Relaxed crystal structures

EuB2S4 (P21/c), relaxed in r2SCAN:
{"group": "P2_1/c", "cell": {"a": 6.416, "b": 14.081, "c": 6.099, "beta": 109.74}, "sites": [["Eu", "4e", 0.1889, 0.1031, 0.2994], ["B", "4e", 0.2702, 0.7273, 0.8264], ["B", "4e", 0.4676, 0.5836, 0.574], ["S", "4e", 0.0824, 0.7397, 0.0125], ["S", "4e", 0.2626, 0.0064, 0.8595], ["S", "4e", 0.3736, 0.5983, 0.8382], ["S", "4e", 0.469, 0.1964, 0.0554]]}

Eu2SiS4 (P21/m), relaxed in r2SCAN:
{"group": "P2_1/m", "cell": {"a": 6.538, "b": 6.577, "c": 8.072, "beta": 108.03}, "sites": [["Eu", "2e", 0.218, 0.25, 0.0502], ["Eu", "2e", 0.2715, 0.25, 0.5694], ["Si", "2e", 0.777, 0.25, 0.2015], ["S", "2e", 0.5823, 0.25, 0.3686], ["S", "2e", 0.6077, 0.25, 0.9316], ["S", "4f", 0.0084, -0.0001, 0.7391]]}

Eu2GeS4 (P21), relaxed in r2SCAN:
{"group": "P2_1", "cell": {"a": 6.642, "b": 6.795, "c": 8.002, "beta": 107.96}, "sites": [["Eu", "2a", 0.2159, 0, 0.0521], ["Eu", "2a", 0.2594, 0.9893, 0.565], ["Ge", "2a", 0.236, 0.53, 0.8043], ["S", "2a", 0.0108, 0.2645, 0.2635], ["S", "2a", 0.0303, 0.2644, 0.7493], ["S", "2a", 0.4176, 0.5793, 0.0842], ["S", "2a", 0.4308, 0.5662, 0.6248]]}
